Relaxed structures: F-43m ScNiBi(110) on Fm-3m GeTe(100)

2 cells of ScNiBi(110) on 3 of GeTe(100), with [1-10] along [011]; the film is strained by +1.8% and −4.0% in the plane and +1.3% along its normal. The learned potential PET-MAD placed the film on the substrate, for up to three pairs of terminations. DFT then relaxed up to 6 Å on each side of the interface, with the rest of the substrate held and the rest of the film rigid, and the same atoms of each slab alone.

The interface (22 Bi, 24 Ge, 22 Ni, 22 Sc and 24 Te atoms), relaxed in r2SCAN+rVV10:
114
Lattice="4.2036 0 0 0 12.6107 0 0 0 60.48" pbc="T T F"
Te 0.001 4.084 7.048
Te 0.001 8.288 7.048
Te 0.001 12.491 7.048
Ge 2.103 2.268 7.22
Ge 2.103 6.472 7.22
Ge 2.103 10.676 7.22
Ge 4.2 0.091 9.882
Ge 4.2 4.295 9.882
Ge 4.2 8.499 9.882
Te 2.103 2.001 10.001
Te 2.103 6.205 10.001
Te 2.103 10.408 10.001
Te 0 0 13.024
Ge 2.102 2.102 13.024
Te 0 4.204 13.024
Ge 2.102 6.305 13.024
Te 0 8.407 13.024
Ge 2.102 10.509 13.024
Ge 0 0 15.996
Te 2.102 2.102 15.996
Ge 0 4.204 15.996
Te 2.102 6.305 15.996
Ge 0 8.407 15.996
Te 2.102 10.509 15.996
Te 0 0 18.969
Ge 2.102 2.102 18.969
Te 0 4.204 18.969
Ge 2.102 6.305 18.969
Te 0 8.407 18.969
Ge 2.102 10.509 18.969
Ge 0 0 21.941
Te 2.102 2.102 21.941
Ge 0 4.204 21.941
Te 2.102 6.305 21.941
Ge 0 8.407 21.941
Te 2.102 10.509 21.941
Ge 1.904 6.353 24.739
Te 4.18 0.011 24.838
Ge 1.882 2.092 24.8
Ge 1.859 10.547 24.788
Te 0.014 4.221 24.936
Te 4.195 8.4 24.883
Te 2.019 10.597 27.66
Te 2.215 2.164 27.751
Ge 0.16 4.004 28.133
Ge 4.133 8.858 28.39
Te 1.961 6.527 28.957
Ge 1.678 0.042 29.251
Sc 4.041 6.99 30.987
Bi 4.02 3.811 31.117
Bi 3.982 10.142 31.103
Sc 3.935 0.705 31.157
Ni 1.93 5.388 31.22
Ni 1.877 11.755 31.32
Sc 1.904 3.841 33.339
Bi 1.909 6.956 33.329
Ni 4.006 8.549 33.299
Sc 1.897 10.122 33.343
Bi 1.872 0.672 33.414
Ni 3.987 2.263 33.369
Sc 4 6.989 35.543
Sc 3.988 0.686 35.582
Bi 3.998 3.816 35.567
Ni 1.897 5.429 35.567
Bi 3.995 10.098 35.557
Ni 1.889 11.709 35.59
Bi 1.893 0.653 37.776
Ni 3.994 2.264 37.775
Sc 1.893 3.838 37.776
Bi 1.893 6.959 37.776
Ni 3.994 8.569 37.775
Sc 1.893 10.144 37.776
Sc 3.995 0.685 39.994
Bi 3.994 3.806 39.995
Ni 1.892 5.417 39.993
Sc 3.995 6.991 39.994
Bi 3.994 10.111 39.995
Ni 1.892 11.722 39.993
Bi 1.893 0.653 42.213
Ni 3.994 2.264 42.212
Sc 1.893 3.838 42.212
Bi 1.893 6.959 42.213
Ni 3.994 8.569 42.212
Sc 1.893 10.144 42.212
Sc 3.995 0.685 44.431
Bi 3.994 3.806 44.431
Ni 1.892 5.417 44.43
Sc 3.995 6.991 44.431
Bi 3.994 10.111 44.431
Ni 1.892 11.722 44.43
Bi 1.893 0.653 46.649
Ni 3.994 2.264 46.648
Sc 1.893 3.838 46.649
Bi 1.893 6.959 46.649
Ni 3.994 8.569 46.648
Sc 1.893 10.144 46.649
Sc 3.995 0.687 48.843
Ni 1.893 5.413 48.838
Sc 3.995 6.993 48.843
Ni 1.893 11.719 48.838
Bi 3.994 3.808 48.86
Bi 3.994 10.113 48.86
Bi 1.891 0.68 51.03
Bi 1.891 6.986 51.03
Ni 3.994 2.276 51.079
Sc 1.893 3.834 51.107
Ni 3.994 8.581 51.079
Sc 1.893 10.139 51.107
Ni 1.891 5.333 53.061
Ni 1.891 11.638 53.061
Sc 3.993 0.584 53.186
Sc 3.993 6.89 53.186
Bi 3.993 3.771 53.461
Bi 3.993 10.076 53.461

The strained slab of F-43m ScNiBi(110) alone (22 Bi, 22 Ni and 22 Sc atoms), relaxed in r2SCAN+rVV10:
66
Lattice="4.2036 0 0 0 12.6107 0 0 0 35.84" pbc="T T F"
Bi 3.999 10.019 6.65
Bi 3.999 3.713 6.65
Sc 3.999 0.564 6.957
Sc 3.999 6.869 6.957
Ni 1.897 5.344 7.07
Ni 1.897 11.649 7.07
Sc 1.897 3.85 9.018
Sc 1.897 10.155 9.018
Bi 1.897 0.692 9.101
Ni 3.999 2.24 9.056
Bi 1.897 6.997 9.101
Ni 3.999 8.545 9.056
Sc 3.999 0.688 11.283
Bi 3.999 3.812 11.259
Ni 1.898 5.428 11.291
Sc 3.999 6.993 11.283
Bi 3.999 10.118 11.259
Ni 1.898 11.733 11.291
Bi 1.897 0.669 13.485
Ni 3.999 2.28 13.483
Sc 1.898 3.854 13.484
Bi 1.897 6.975 13.485
Ni 3.999 8.585 13.483
Sc 1.898 10.159 13.484
Sc 4 0.702 15.702
Bi 3.999 3.822 15.703
Ni 1.897 5.433 15.701
Sc 4 7.007 15.702
Bi 3.999 10.127 15.703
Ni 1.897 11.738 15.701
Bi 1.897 0.669 17.921
Ni 3.999 2.28 17.92
Sc 1.898 3.854 17.921
Bi 1.897 6.975 17.921
Ni 3.999 8.585 17.92
Sc 1.898 10.159 17.921
Sc 4 0.702 20.139
Bi 3.999 3.822 20.139
Ni 1.897 5.433 20.138
Sc 4 7.007 20.139
Bi 3.999 10.127 20.139
Ni 1.897 11.738 20.138
Bi 1.897 0.669 22.357
Ni 3.999 2.28 22.356
Sc 1.898 3.854 22.357
Bi 1.897 6.975 22.357
Ni 3.999 8.585 22.356
Sc 1.898 10.159 22.357
Ni 1.897 5.429 24.546
Ni 1.897 11.735 24.546
Sc 4 0.703 24.551
Bi 3.999 3.824 24.568
Sc 4 7.009 24.551
Bi 3.999 10.129 24.568
Bi 1.896 0.696 26.738
Bi 1.896 7.002 26.738
Ni 3.999 2.292 26.787
Sc 1.898 3.85 26.815
Ni 3.999 8.597 26.787
Sc 1.898 10.155 26.815
Ni 1.896 5.349 28.769
Ni 1.896 11.654 28.769
Sc 3.998 0.6 28.894
Sc 3.998 6.906 28.894
Bi 3.998 3.787 29.169
Bi 3.998 10.092 29.169
